Relaxed structures from a DFT study of NO adsorbed on hydroxylated wurtzite ZnO(10-10), with 3.0 terminal OH, 3.0 bridging OH and 3.0 H2O per nm²

They can include metastable forms and reference structures, such as a clean host or a free molecule. Learned potentials proposed many of the starting structures, and made any amorphous part.

A slab (H32NO81Zn64, net moment 1 μB), relaxed in r2SCAN+rVV10 with the first 88 atoms held:
178
Lattice="12.9027 0 0 0 10.3924 0 0 0 31" pbc="T T F"
H 1.854 4.167 5.003
H 8.318 4.17 5.008
H 1.847 9.373 5
H 8.319 9.37 5.009
H 6.069 4.037 5.57
H 12.515 4.037 5.569
H 6.075 9.238 5.571
H 12.517 9.236 5.568
O 1.286 4.003 5.761
O 5.088 4.026 5.765
O 7.744 4.007 5.762
O 11.533 4.026 5.764
O 1.282 9.206 5.76
O 5.092 9.226 5.764
O 7.747 9.205 5.763
O 11.533 9.224 5.76
H 4.942 3.122 6.176
H 11.389 3.121 6.174
H 4.946 8.321 6.171
H 11.388 8.32 6.169
H 1.544 2.453 6.562
H 7.999 2.456 6.565
H 1.546 7.647 6.561
H 8.002 7.651 6.565
O 4.84 1.925 7.349
O 11.291 1.925 7.347
Zn 1.596 5.087 7.326
Zn 8.048 5.091 7.327
O 4.841 7.121 7.347
O 11.292 7.121 7.347
Zn 1.595 10.286 7.326
Zn 8.048 10.287 7.33
Zn 4.858 0.016 7.388
Zn 11.307 0.016 7.384
O 1.598 1.899 7.387
O 8.049 1.902 7.389
Zn 4.857 5.213 7.388
Zn 11.308 5.212 7.388
O 1.599 7.095 7.386
O 8.051 7.097 7.39
Zn 3.285 2.573 8.286
Zn 6.37 2.577 8.334
Zn 9.738 2.574 8.288
Zn 12.822 2.575 8.333
O 3.223 4.545 8.29
O 9.675 4.546 8.292
Zn 3.287 7.769 8.285
Zn 6.372 7.772 8.333
Zn 9.739 7.77 8.288
Zn 12.823 7.772 8.332
O 3.223 9.742 8.289
O 9.676 9.742 8.292
O 0.008 4.541 8.365
O 6.46 4.542 8.366
O 0.007 9.737 8.365
O 6.46 9.737 8.367
O 3.217 1.942 10.145
O 9.669 1.943 10.146
O 3.217 7.139 10.144
O 9.669 7.139 10.147
O 0 1.941 10.18
O 6.451 1.942 10.181
Zn 0.002 5.164 10.217
Zn 3.221 5.161 10.169
Zn 6.453 5.164 10.218
Zn 9.673 5.161 10.171
O 0 7.138 10.18
O 6.451 7.138 10.181
Zn 0.001 10.359 10.217
Zn 3.221 10.357 10.169
Zn 6.452 10.36 10.218
Zn 9.673 10.357 10.171
Zn 1.617 2.58 11.08
Zn 4.825 2.575 11.082
Zn 8.068 2.58 11.08
Zn 11.278 2.576 11.082
O 1.624 4.546 11.136
O 4.824 4.545 11.131
O 8.075 4.546 11.136
O 11.277 4.545 11.132
Zn 1.617 7.777 11.079
Zn 4.826 7.771 11.081
Zn 8.068 7.777 11.08
Zn 11.279 7.772 11.082
O 1.623 9.742 11.136
O 4.824 9.74 11.131
O 8.075 9.743 11.136
O 11.276 9.74 11.132
O 1.599 1.964 12.953
O 4.842 1.959 12.957
O 8.047 1.964 12.953
O 11.292 1.96 12.957
Zn 1.61 5.19 12.989
Zn 4.842 5.184 12.984
Zn 8.058 5.188 12.991
Zn 11.294 5.184 12.984
O 1.598 7.159 12.951
O 4.843 7.156 12.956
O 8.048 7.158 12.952
O 11.294 7.156 12.956
Zn 1.607 10.387 12.988
Zn 4.841 10.379 12.984
Zn 8.058 10.387 12.989
Zn 11.291 10.381 12.984
Zn 3.218 2.583 13.878
Zn 6.448 2.58 13.918
Zn 9.667 2.583 13.879
Zn 12.899 2.581 13.914
O 0.004 4.559 13.927
O 3.223 4.556 13.907
O 6.451 4.558 13.932
O 9.675 4.556 13.899
Zn 3.217 7.779 13.874
Zn 6.449 7.774 13.917
Zn 9.668 7.781 13.874
Zn 12.9 7.777 13.914
O 0.002 9.754 13.926
O 3.22 9.752 13.9
O 6.453 9.752 13.927
O 9.672 9.753 13.902
Zn 3.295 0 15.743
O 3.21 1.965 15.728
O 9.656 1.959 15.726
Zn 9.758 5.195 15.744
O 3.209 7.152 15.721
O 9.663 7.159 15.721
Zn 9.749 10.387 15.749
O 6.443 1.965 15.796
O 12.895 1.965 15.79
Zn 3.298 5.187 15.752
Zn 6.383 5.181 15.795
Zn 12.835 5.188 15.786
O 6.444 7.155 15.794
O 12.897 7.161 15.79
Zn 6.386 10.385 15.785
Zn 12.831 10.385 15.784
Zn 4.818 2.62 16.716
Zn 11.261 2.633 16.698
O 1.619 4.515 16.695
O 4.829 4.538 16.75
O 8.082 4.515 16.672
O 11.287 4.541 16.733
Zn 4.813 7.834 16.69
Zn 11.265 7.83 16.7
O 1.617 9.712 16.688
O 4.829 9.739 16.723
O 8.068 9.707 16.689
O 11.283 9.739 16.732
Zn 1.616 2.508 16.759
Zn 8.066 2.511 16.769
Zn 1.619 7.706 16.754
Zn 8.072 7.701 16.759
H 1.666 5.071 17.518
H 8.121 5.056 17.505
H 1.663 10.268 17.512
H 8.123 10.266 17.511
H 4.708 0.518 17.9
H 11.184 0.542 17.909
H 11.186 5.741 17.912
H 4.712 5.766 17.909
O 1.908 1.419 18.323
O 4.56 1.417 18.322
O 8.383 1.412 18.322
O 11.039 1.446 18.322
O 1.923 6.627 18.323
O 8.393 6.622 18.321
O 11.04 6.645 18.322
O 4.566 6.665 18.322
H 3.577 1.431 18.513
H 10.058 1.454 18.519
H 3.581 6.677 18.51
H 10.056 6.656 18.515
H 1.331 1.579 19.073
H 7.79 1.561 19.063
N 6.239 3.957 19.067
H 1.349 6.792 19.077
H 7.807 6.761 19.07
O 5.527 3.923 19.965

A slab (H32NO81Zn64, net moment 1 μB), relaxed in r2SCAN+rVV10 with the first 88 atoms held:
178
Lattice="12.9027 0 0 0 10.3924 0 0 0 31" pbc="T T F"
H 1.854 4.167 5.003
H 8.318 4.17 5.008
H 1.847 9.373 5
H 8.319 9.37 5.009
H 6.069 4.037 5.57
H 12.515 4.037 5.569
H 6.075 9.238 5.571
H 12.517 9.236 5.568
O 1.286 4.003 5.761
O 5.088 4.026 5.765
O 7.744 4.007 5.762
O 11.533 4.026 5.764
O 1.282 9.206 5.76
O 5.092 9.226 5.764
O 7.747 9.205 5.763
O 11.533 9.224 5.76
H 4.942 3.122 6.176
H 11.389 3.121 6.174
H 4.946 8.321 6.171
H 11.388 8.32 6.169
H 1.544 2.453 6.562
H 7.999 2.456 6.565
H 1.546 7.647 6.561
H 8.002 7.651 6.565
O 4.84 1.925 7.349
O 11.291 1.925 7.347
Zn 1.596 5.087 7.326
Zn 8.048 5.091 7.327
O 4.841 7.121 7.347
O 11.292 7.121 7.347
Zn 1.595 10.286 7.326
Zn 8.048 10.287 7.33
Zn 4.858 0.016 7.388
Zn 11.307 0.016 7.384
O 1.598 1.899 7.387
O 8.049 1.902 7.389
Zn 4.857 5.213 7.388
Zn 11.308 5.212 7.388
O 1.599 7.095 7.386
O 8.051 7.097 7.39
Zn 3.285 2.573 8.286
Zn 6.37 2.577 8.334
Zn 9.738 2.574 8.288
Zn 12.822 2.575 8.333
O 3.223 4.545 8.29
O 9.675 4.546 8.292
Zn 3.287 7.769 8.285
Zn 6.372 7.772 8.333
Zn 9.739 7.77 8.288
Zn 12.823 7.772 8.332
O 3.223 9.742 8.289
O 9.676 9.742 8.292
O 0.008 4.541 8.365
O 6.46 4.542 8.366
O 0.007 9.737 8.365
O 6.46 9.737 8.367
O 3.217 1.942 10.145
O 9.669 1.943 10.146
O 3.217 7.139 10.144
O 9.669 7.139 10.147
O 0 1.941 10.18
O 6.451 1.942 10.181
Zn 0.002 5.164 10.217
Zn 3.221 5.161 10.169
Zn 6.453 5.164 10.218
Zn 9.673 5.161 10.171
O 0 7.138 10.18
O 6.451 7.138 10.181
Zn 0.001 10.359 10.217
Zn 3.221 10.357 10.169
Zn 6.452 10.36 10.218
Zn 9.673 10.357 10.171
Zn 1.617 2.58 11.08
Zn 4.825 2.575 11.082
Zn 8.068 2.58 11.08
Zn 11.278 2.576 11.082
O 1.624 4.546 11.136
O 4.824 4.545 11.131
O 8.075 4.546 11.136
O 11.277 4.545 11.132
Zn 1.617 7.777 11.079
Zn 4.826 7.771 11.081
Zn 8.068 7.777 11.08
Zn 11.279 7.772 11.082
O 1.623 9.742 11.136
O 4.824 9.74 11.131
O 8.075 9.743 11.136
O 11.276 9.74 11.132
O 1.597 1.962 12.952
O 4.842 1.959 12.956
O 8.049 1.963 12.953
O 11.294 1.959 12.956
Zn 1.608 5.189 12.99
Zn 4.84 5.183 12.984
Zn 8.059 5.19 12.989
Zn 11.294 5.184 12.985
O 1.598 7.158 12.951
O 4.842 7.155 12.955
O 8.048 7.159 12.952
O 11.295 7.156 12.957
Zn 1.607 10.386 12.989
Zn 4.84 10.379 12.983
Zn 8.058 10.387 12.989
Zn 11.293 10.38 12.985
Zn 3.216 2.583 13.877
Zn 6.448 2.58 13.915
Zn 9.669 2.583 13.874
Zn 12.9 2.579 13.917
O 0.002 4.558 13.93
O 3.221 4.555 13.903
O 6.454 4.558 13.927
O 9.673 4.556 13.902
Zn 0 7.776 13.916
Zn 3.217 7.779 13.875
Zn 6.448 7.776 13.915
Zn 9.668 7.78 13.871
O 0.002 9.754 13.929
O 3.221 9.751 13.902
O 6.453 9.754 13.927
O 9.672 9.753 13.902
O 3.209 1.957 15.724
O 9.662 1.963 15.724
Zn 3.299 5.189 15.75
Zn 9.752 5.189 15.748
O 3.211 7.154 15.721
O 9.659 7.154 15.719
Zn 3.299 10.385 15.748
Zn 9.749 10.391 15.747
O 6.445 1.964 15.792
O 12.896 1.964 15.794
Zn 6.382 5.187 15.786
Zn 12.837 5.186 15.79
O 6.446 7.16 15.792
O 12.9 7.16 15.793
Zn 6.381 10.383 15.786
Zn 12.834 10.383 15.79
Zn 4.812 2.631 16.7
Zn 11.266 2.637 16.701
O 1.62 4.511 16.692
O 4.833 4.539 16.732
O 8.07 4.515 16.692
O 11.284 4.547 16.739
Zn 4.813 7.827 16.7
Zn 11.263 7.83 16.682
O 1.62 9.707 16.687
O 4.832 9.736 16.733
O 8.069 9.712 16.69
O 11.279 9.738 16.731
Zn 1.62 2.505 16.762
Zn 8.07 2.508 16.759
Zn 1.623 7.701 16.765
Zn 8.071 7.706 16.755
H 1.674 5.071 17.515
H 8.122 5.068 17.516
H 1.664 10.254 17.515
H 8.12 10.267 17.514
H 4.726 0.541 17.911
H 11.183 0.548 17.919
H 4.737 5.738 17.912
H 11.184 5.748 17.915
O 1.924 1.421 18.327
O 4.58 1.444 18.322
O 8.379 1.425 18.323
O 11.033 1.452 18.324
O 1.94 6.605 18.317
O 4.587 6.641 18.321
O 8.388 6.629 18.324
O 11.029 6.654 18.318
H 3.598 1.456 18.517
H 10.05 1.462 18.515
H 3.601 6.647 18.508
H 10.042 6.661 18.506
H 1.347 1.586 19.078
H 7.806 1.586 19.077
H 1.375 6.778 19.077
H 7.822 6.794 19.082
O 12.752 9.116 19.4
N 12.743 8.18 20.064

A slab (H32NO81Zn64, net moment 1 μB), relaxed in r2SCAN+rVV10 with the first 88 atoms held:
178
Lattice="12.9027 0 0 0 10.3924 0 0 0 31" pbc="T T F"
H 1.854 4.167 5.003
H 8.318 4.17 5.008
H 1.847 9.373 5
H 8.319 9.37 5.009
H 6.069 4.037 5.57
H 12.515 4.037 5.569
H 6.075 9.238 5.571
H 12.517 9.236 5.568
O 1.286 4.003 5.761
O 5.088 4.026 5.765
O 7.744 4.007 5.762
O 11.533 4.026 5.764
O 1.282 9.206 5.76
O 5.092 9.226 5.764
O 7.747 9.205 5.763
O 11.533 9.224 5.76
H 4.942 3.122 6.176
H 11.389 3.121 6.174
H 4.946 8.321 6.171
H 11.388 8.32 6.169
H 1.544 2.453 6.562
H 7.999 2.456 6.565
H 1.546 7.647 6.561
H 8.002 7.651 6.565
O 4.84 1.925 7.349
O 11.291 1.925 7.347
Zn 1.596 5.087 7.326
Zn 8.048 5.091 7.327
O 4.841 7.121 7.347
O 11.292 7.121 7.347
Zn 1.595 10.286 7.326
Zn 8.048 10.287 7.33
Zn 4.858 0.016 7.388
Zn 11.307 0.016 7.384
O 1.598 1.899 7.387
O 8.049 1.902 7.389
Zn 4.857 5.213 7.388
Zn 11.308 5.212 7.388
O 1.599 7.095 7.386
O 8.051 7.097 7.39
Zn 3.285 2.573 8.286
Zn 6.37 2.577 8.334
Zn 9.738 2.574 8.288
Zn 12.822 2.575 8.333
O 3.223 4.545 8.29
O 9.675 4.546 8.292
Zn 3.287 7.769 8.285
Zn 6.372 7.772 8.333
Zn 9.739 7.77 8.288
Zn 12.823 7.772 8.332
O 3.223 9.742 8.289
O 9.676 9.742 8.292
O 0.008 4.541 8.365
O 6.46 4.542 8.366
O 0.007 9.737 8.365
O 6.46 9.737 8.367
O 3.217 1.942 10.145
O 9.669 1.943 10.146
O 3.217 7.139 10.144
O 9.669 7.139 10.147
O 0 1.941 10.18
O 6.451 1.942 10.181
Zn 0.002 5.164 10.217
Zn 3.221 5.161 10.169
Zn 6.453 5.164 10.218
Zn 9.673 5.161 10.171
O 0 7.138 10.18
O 6.451 7.138 10.181
Zn 0.001 10.359 10.217
Zn 3.221 10.357 10.169
Zn 6.452 10.36 10.218
Zn 9.673 10.357 10.171
Zn 1.617 2.58 11.08
Zn 4.825 2.575 11.082
Zn 8.068 2.58 11.08
Zn 11.278 2.576 11.082
O 1.624 4.546 11.136
O 4.824 4.545 11.131
O 8.075 4.546 11.136
O 11.277 4.545 11.132
Zn 1.617 7.777 11.079
Zn 4.826 7.771 11.081
Zn 8.068 7.777 11.08
Zn 11.279 7.772 11.082
O 1.623 9.742 11.136
O 4.824 9.74 11.131
O 8.075 9.743 11.136
O 11.276 9.74 11.132
O 1.595 1.963 12.954
O 4.84 1.959 12.956
O 8.052 1.964 12.952
O 11.297 1.961 12.958
Zn 1.605 5.189 12.99
Zn 4.84 5.184 12.982
Zn 8.061 5.191 12.988
Zn 11.295 5.183 12.985
O 1.596 7.158 12.952
O 4.841 7.156 12.955
O 8.05 7.159 12.951
O 11.295 7.155 12.956
Zn 1.606 10.386 12.989
Zn 4.84 10.38 12.982
Zn 8.061 10.388 12.988
Zn 11.295 10.38 12.984
Zn 3.215 2.581 13.878
Zn 6.449 2.582 13.908
Zn 9.672 2.584 13.878
Zn 12.901 2.578 13.926
O 0.001 4.556 13.934
O 3.221 4.554 13.899
O 6.453 4.559 13.924
O 9.673 4.557 13.902
Zn 3.216 7.78 13.874
Zn 6.448 7.776 13.911
Zn 9.669 7.78 13.873
Zn 12.9 7.776 13.918
O 0.002 9.754 13.932
O 3.221 9.752 13.901
O 6.454 9.753 13.921
O 9.674 9.753 13.902
Zn 9.753 -0.001 15.746
O 3.208 1.962 15.727
O 9.666 1.964 15.727
Zn 3.302 5.186 15.744
Zn 9.751 5.191 15.748
O 3.211 7.151 15.721
O 9.66 7.157 15.721
Zn 3.301 10.39 15.747
O 6.446 1.964 15.783
O 12.899 1.966 15.808
Zn 6.382 5.188 15.783
Zn 12.832 5.181 15.796
O 6.444 7.16 15.787
O 12.894 7.156 15.795
Zn 6.384 10.384 15.777
Zn 12.836 10.385 15.792
Zn 4.818 2.631 16.696
Zn 11.269 2.634 16.719
O 1.625 4.515 16.693
O 4.834 4.541 16.733
O 8.068 4.516 16.689
O 11.276 4.545 16.743
Zn 4.814 7.828 16.694
Zn 11.263 7.833 16.696
O 1.621 9.703 16.685
O 4.836 9.736 16.726
O 8.07 9.712 16.685
O 11.282 9.742 16.736
Zn 1.621 2.504 16.782
Zn 8.069 2.51 16.75
Zn 1.621 7.7 16.755
Zn 8.069 7.706 16.752
H 1.678 5.084 17.508
H 8.115 5.071 17.512
H 1.69 10.262 17.508
H 8.112 10.267 17.509
H 4.765 0.539 17.901
H 11.152 0.536 17.919
H 4.732 5.738 17.906
H 11.167 5.757 17.918
O 1.98 1.384 18.316
O 4.621 1.44 18.318
O 8.349 1.423 18.319
O 10.988 1.437 18.329
O 1.927 6.617 18.323
O 4.588 6.642 18.318
O 8.366 6.624 18.32
O 11.013 6.66 18.323
H 3.638 1.441 18.513
H 10.001 1.443 18.507
H 3.607 6.654 18.515
H 10.028 6.67 18.508
H 1.401 1.522 19.07
H 7.764 1.583 19.064
H 1.347 6.782 19.07
H 7.79 6.789 19.072
N 0.068 3.429 19.277
O 12.819 4.49 19.684

A slab (H32NO81Zn64, net moment 1 μB), relaxed in r2SCAN+rVV10 with the first 88 atoms held:
178
Lattice="12.9027 0 0 0 10.3924 0 0 0 31" pbc="T T F"
H 1.854 4.167 5.003
H 8.318 4.17 5.008
H 1.847 9.373 5
H 8.319 9.37 5.009
H 6.069 4.037 5.57
H 12.515 4.037 5.569
H 6.075 9.238 5.571
H 12.517 9.236 5.568
O 1.286 4.003 5.761
O 5.088 4.026 5.765
O 7.744 4.007 5.762
O 11.533 4.026 5.764
O 1.282 9.206 5.76
O 5.092 9.226 5.764
O 7.747 9.205 5.763
O 11.533 9.224 5.76
H 4.942 3.122 6.176
H 11.389 3.121 6.174
H 4.946 8.321 6.171
H 11.388 8.32 6.169
H 1.544 2.453 6.562
H 7.999 2.456 6.565
H 1.546 7.647 6.561
H 8.002 7.651 6.565
O 4.84 1.925 7.349
O 11.291 1.925 7.347
Zn 1.596 5.087 7.326
Zn 8.048 5.091 7.327
O 4.841 7.121 7.347
O 11.292 7.121 7.347
Zn 1.595 10.286 7.326
Zn 8.048 10.287 7.33
Zn 4.858 0.016 7.388
Zn 11.307 0.016 7.384
O 1.598 1.899 7.387
O 8.049 1.902 7.389
Zn 4.857 5.213 7.388
Zn 11.308 5.212 7.388
O 1.599 7.095 7.386
O 8.051 7.097 7.39
Zn 3.285 2.573 8.286
Zn 6.37 2.577 8.334
Zn 9.738 2.574 8.288
Zn 12.822 2.575 8.333
O 3.223 4.545 8.29
O 9.675 4.546 8.292
Zn 3.287 7.769 8.285
Zn 6.372 7.772 8.333
Zn 9.739 7.77 8.288
Zn 12.823 7.772 8.332
O 3.223 9.742 8.289
O 9.676 9.742 8.292
O 0.008 4.541 8.365
O 6.46 4.542 8.366
O 0.007 9.737 8.365
O 6.46 9.737 8.367
O 3.217 1.942 10.145
O 9.669 1.943 10.146
O 3.217 7.139 10.144
O 9.669 7.139 10.147
O 0 1.941 10.18
O 6.451 1.942 10.181
Zn 0.002 5.164 10.217
Zn 3.221 5.161 10.169
Zn 6.453 5.164 10.218
Zn 9.673 5.161 10.171
O 0 7.138 10.18
O 6.451 7.138 10.181
Zn 0.001 10.359 10.217
Zn 3.221 10.357 10.169
Zn 6.452 10.36 10.218
Zn 9.673 10.357 10.171
Zn 1.617 2.58 11.08
Zn 4.825 2.575 11.082
Zn 8.068 2.58 11.08
Zn 11.278 2.576 11.082
O 1.624 4.546 11.136
O 4.824 4.545 11.131
O 8.075 4.546 11.136
O 11.277 4.545 11.132
Zn 1.617 7.777 11.079
Zn 4.826 7.771 11.081
Zn 8.068 7.777 11.08
Zn 11.279 7.772 11.082
O 1.623 9.742 11.136
O 4.824 9.74 11.131
O 8.075 9.743 11.136
O 11.276 9.74 11.132
O 1.596 1.963 12.953
O 4.841 1.96 12.956
O 8.05 1.964 12.953
O 11.294 1.959 12.957
Zn 1.607 5.189 12.991
Zn 4.842 5.184 12.983
Zn 8.062 5.19 12.989
Zn 11.294 5.184 12.985
O 1.597 7.158 12.951
O 4.842 7.156 12.955
O 8.049 7.158 12.952
O 11.294 7.156 12.957
Zn 1.607 10.387 12.989
Zn 4.839 10.38 12.983
Zn 8.058 10.387 12.988
Zn 11.293 10.379 12.984
Zn 3.215 2.583 13.878
Zn 6.447 2.581 13.913
Zn 9.669 2.583 13.877
Zn 12.9 2.58 13.919
O 0 4.558 13.933
O 3.223 4.556 13.899
O 6.455 4.559 13.926
O 9.675 4.556 13.907
Zn 3.217 7.78 13.873
Zn 6.448 7.777 13.913
Zn 9.668 7.779 13.874
Zn 12.901 7.774 13.917
O 0.002 9.752 13.927
O 3.22 9.753 13.902
O 6.452 9.754 13.925
O 9.672 9.752 13.9
Zn 9.746 -0.001 15.743
O 3.206 1.959 15.725
O 9.661 1.965 15.727
Zn 3.306 5.194 15.744
O 3.212 7.158 15.721
O 9.661 7.151 15.722
Zn 3.298 10.387 15.748
O 6.443 1.965 15.789
O 12.895 1.966 15.796
Zn 6.384 5.188 15.785
Zn 9.751 5.187 15.752
Zn 12.835 5.182 15.795
O 6.445 7.16 15.79
O 12.895 7.155 15.795
Zn 6.38 10.385 15.783
Zn 12.837 10.385 15.786
Zn 4.811 2.633 16.698
Zn 11.268 2.621 16.715
O 1.63 4.514 16.674
O 4.835 4.541 16.732
O 8.071 4.515 16.694
Zn 4.814 7.83 16.699
Zn 11.264 7.834 16.69
O 1.617 9.707 16.689
O 4.832 9.739 16.732
O 8.069 9.711 16.687
O 11.28 9.74 16.724
Zn 1.616 2.511 16.769
Zn 8.067 2.508 16.758
O 11.281 4.538 16.75
Zn 1.621 7.701 16.759
Zn 8.07 7.706 16.754
H 1.672 5.057 17.505
H 8.117 5.07 17.517
H 1.672 10.266 17.512
H 8.114 10.267 17.511
H 4.735 0.543 17.909
H 11.158 0.52 17.901
H 4.734 5.741 17.911
H 11.164 5.765 17.909
O 1.934 1.41 18.321
O 4.589 1.446 18.321
O 8.358 1.419 18.322
O 11.009 1.42 18.322
O 1.941 6.621 18.32
O 4.588 6.644 18.321
O 8.374 6.627 18.323
O 11.018 6.665 18.322
H 10.026 1.433 18.513
H 3.608 1.454 18.518
H 3.605 6.655 18.515
H 10.033 6.676 18.511
H 1.343 1.562 19.063
H 7.78 1.579 19.072
N 12.689 3.968 19.099
H 1.353 6.757 19.068
H 7.8 6.791 19.076
O 11.961 3.926 19.986

A slab (H32NO81Zn64, net moment 1 μB), relaxed in r2SCAN+rVV10 with the first 88 atoms held:
178
Lattice="12.9027 0 0 0 10.3924 0 0 0 31" pbc="T T F"
H 1.854 4.167 5.003
H 8.318 4.17 5.008
H 1.847 9.373 5
H 8.319 9.37 5.009
H 6.069 4.037 5.57
H 12.515 4.037 5.569
H 6.075 9.238 5.571
H 12.517 9.236 5.568
O 1.286 4.003 5.761
O 5.088 4.026 5.765
O 7.744 4.007 5.762
O 11.533 4.026 5.764
O 1.282 9.206 5.76
O 5.092 9.226 5.764
O 7.747 9.205 5.763
O 11.533 9.224 5.76
H 4.942 3.122 6.176
H 11.389 3.121 6.174
H 4.946 8.321 6.171
H 11.388 8.32 6.169
H 1.544 2.453 6.562
H 7.999 2.456 6.565
H 1.546 7.647 6.561
H 8.002 7.651 6.565
O 4.84 1.925 7.349
O 11.291 1.925 7.347
Zn 1.596 5.087 7.326
Zn 8.048 5.091 7.327
O 4.841 7.121 7.347
O 11.292 7.121 7.347
Zn 1.595 10.286 7.326
Zn 8.048 10.287 7.33
Zn 4.858 0.016 7.388
Zn 11.307 0.016 7.384
O 1.598 1.899 7.387
O 8.049 1.902 7.389
Zn 4.857 5.213 7.388
Zn 11.308 5.212 7.388
O 1.599 7.095 7.386
O 8.051 7.097 7.39
Zn 3.285 2.573 8.286
Zn 6.37 2.577 8.334
Zn 9.738 2.574 8.288
Zn 12.822 2.575 8.333
O 3.223 4.545 8.29
O 9.675 4.546 8.292
Zn 3.287 7.769 8.285
Zn 6.372 7.772 8.333
Zn 9.739 7.77 8.288
Zn 12.823 7.772 8.332
O 3.223 9.742 8.289
O 9.676 9.742 8.292
O 0.008 4.541 8.365
O 6.46 4.542 8.366
O 0.007 9.737 8.365
O 6.46 9.737 8.367
O 3.217 1.942 10.145
O 9.669 1.943 10.146
O 3.217 7.139 10.144
O 9.669 7.139 10.147
O 0 1.941 10.18
O 6.451 1.942 10.181
Zn 0.002 5.164 10.217
Zn 3.221 5.161 10.169
Zn 6.453 5.164 10.218
Zn 9.673 5.161 10.171
O 0 7.138 10.18
O 6.451 7.138 10.181
Zn 0.001 10.359 10.217
Zn 3.221 10.357 10.169
Zn 6.452 10.36 10.218
Zn 9.673 10.357 10.171
Zn 1.617 2.58 11.08
Zn 4.825 2.575 11.082
Zn 8.068 2.58 11.08
Zn 11.278 2.576 11.082
O 1.624 4.546 11.136
O 4.824 4.545 11.131
O 8.075 4.546 11.136
O 11.277 4.545 11.132
Zn 1.617 7.777 11.079
Zn 4.826 7.771 11.081
Zn 8.068 7.777 11.08
Zn 11.279 7.772 11.082
O 1.623 9.742 11.136
O 4.824 9.74 11.131
O 8.075 9.743 11.136
O 11.276 9.74 11.132
O 1.598 1.962 12.953
O 4.842 1.959 12.956
O 8.05 1.963 12.952
O 11.294 1.961 12.957
Zn 1.608 5.191 12.989
Zn 4.84 5.184 12.984
Zn 8.06 5.191 12.988
Zn 11.293 5.184 12.985
O 1.598 7.16 12.953
O 4.842 7.156 12.957
O 8.048 7.16 12.953
O 11.294 7.156 12.957
Zn 1.608 10.385 12.989
Zn 4.841 10.379 12.983
Zn 8.059 10.387 12.989
Zn 11.29 10.38 12.983
Zn 3.217 2.582 13.876
Zn 6.449 2.581 13.913
Zn 9.669 2.584 13.876
Zn 12.901 2.582 13.916
O 0.003 4.559 13.928
O 3.221 4.555 13.903
O 6.454 4.559 13.926
O 9.673 4.557 13.903
Zn 3.217 7.779 13.879
Zn 6.448 7.776 13.917
Zn 9.669 7.78 13.876
Zn 12.901 7.776 13.918
O -0.001 9.753 13.922
O 3.222 9.751 13.902
O 6.453 9.754 13.927
O 9.671 9.753 13.903
O 3.213 1.958 15.724
O 9.662 1.961 15.724
Zn 3.298 5.19 15.748
Zn 9.752 5.192 15.749
O 3.212 7.155 15.728
O 9.662 7.157 15.724
Zn 3.302 10.385 15.748
Zn 9.748 10.388 15.749
O 6.449 1.965 15.79
O 12.897 1.967 15.794
Zn 6.386 5.191 15.784
Zn 12.836 5.187 15.788
O 6.444 7.163 15.795
O 12.9 7.159 15.796
Zn 6.384 10.384 15.785
Zn 12.823 10.388 15.778
Zn 4.819 2.633 16.694
Zn 11.265 2.634 16.701
O 1.62 4.509 16.693
O 4.834 4.542 16.73
O 8.07 4.516 16.692
O 11.284 4.543 16.734
Zn 4.813 7.831 16.707
Zn 11.267 7.829 16.699
O 1.607 9.711 16.663
O 4.835 9.74 16.734
O 8.069 9.711 16.693
O 11.28 9.738 16.733
Zn 1.623 2.498 16.761
Zn 8.073 2.51 16.76
Zn 1.624 7.708 16.764
Zn 8.072 7.705 16.761
H 1.67 5.06 17.518
H 8.121 5.072 17.515
H 1.667 10.23 17.503
H 8.119 10.268 17.516
H 4.738 0.547 17.908
H 11.181 0.543 17.912
H 4.737 5.724 17.895
H 11.183 5.739 17.91
O 1.947 1.434 18.337
O 8.379 1.425 18.323
O 11.035 1.447 18.322
O 4.596 1.451 18.32
O 1.924 6.617 18.331
O 4.586 6.624 18.318
O 8.381 6.621 18.324
O 11.038 6.643 18.322
H 3.613 1.47 18.512
H 10.053 1.458 18.516
H 3.606 6.627 18.511
H 10.056 6.655 18.516
H 1.369 1.595 19.088
H 7.805 1.585 19.077
H 1.333 6.776 19.073
H 7.809 6.783 19.079
N 2.822 9.151 19.432
O 3.807 9.162 20.022
